Relaxed crystal structures

La2ZnSi2 (P63/mmc), relaxed in r2SCAN:
{"group": "P6_3/mmc", "cell": {"a": 4.331, "c": 15.817}, "sites": [["La", "4f", "1/3", "2/3", 0.1101], ["Zn", "2b", 0, 0, 0.25], ["Si", "2a", 0, 0, 0], ["Si", "2d", "1/3", "2/3", 0.75]]}

Ba3La2Si3 (P63/mcm), relaxed in r2SCAN:
{"group": "P6_3/mcm", "cell": {"a": 9.289, "c": 7.456}, "sites": [["La", "4d", "1/3", "2/3", 0], ["Ba", "6g", 0.2569, 0, 0.25], ["Si", "6g", 0.5944, 0, 0.25]]}

Ca3Zn7Si5 (I4mm), relaxed in r2SCAN:
{"group": "I4mm", "cell": {"a": 4.108, "c": 31.78}, "sites": [["Ca", "2a", 0, 0, 0.5835], ["Ca", "2a", 0, 0, 0.2504], ["Ca", "2a", 0, 0, 0.9184], ["Zn", "4b", 0, 0.5, 0.0013], ["Zn", "4b", 0, 0.5, 0.3327], ["Zn", "2a", 0, 0, 0.1216], ["Zn", "2a", 0, 0, 0.7122], ["Zn", "2a", 0, 0, 0.3801], ["Si", "4b", 0, 0.5, 0.1668], ["Si", "2a", 0, 0, 0.0468], ["Si", "2a", 0, 0, 0.7876], ["Si", "2a", 0, 0, 0.4554]]}

Ba6Zn5Al2Si7 (P3m1), relaxed in r2SCAN:
{"group": "P3m1", "cell": {"a": 4.303, "c": 32.896}, "sites": [["Ba", "1a", 0, 0, 0.1146], ["Ba", "1a", 0, 0, 0.265], ["Ba", "1a", 0, 0, 0.4267], ["Ba", "1a", 0, 0, 0.5757], ["Ba", "1a", 0, 0, 0.7375], ["Ba", "1a", 0, 0, 0.8879], ["Zn", "1c", "2/3", "1/3", 0.0318], ["Zn", "1c", "2/3", "1/3", 0.191], ["Al", "1c", "2/3", "1/3", 0.346], ["Zn", "1c", "2/3", "1/3", 0.5012], ["Al", "1c", "2/3", "1/3", 0.6561], ["Zn", "1c", "2/3", "1/3", 0.812], ["Zn", "1b", "1/3", "2/3", 0.9705], ["Si", "1b", "1/3", "2/3", 0.046], ["Si", "1b", "1/3", "2/3", 0.191], ["Si", "1b", "1/3", "2/3", 0.3461], ["Si", "1b", "1/3", "2/3", 0.5012], ["Si", "1b", "1/3", "2/3", 0.6565], ["Si", "1b", "1/3", "2/3", 0.8111], ["Si", "1c", "2/3", "1/3", 0.9563]]}
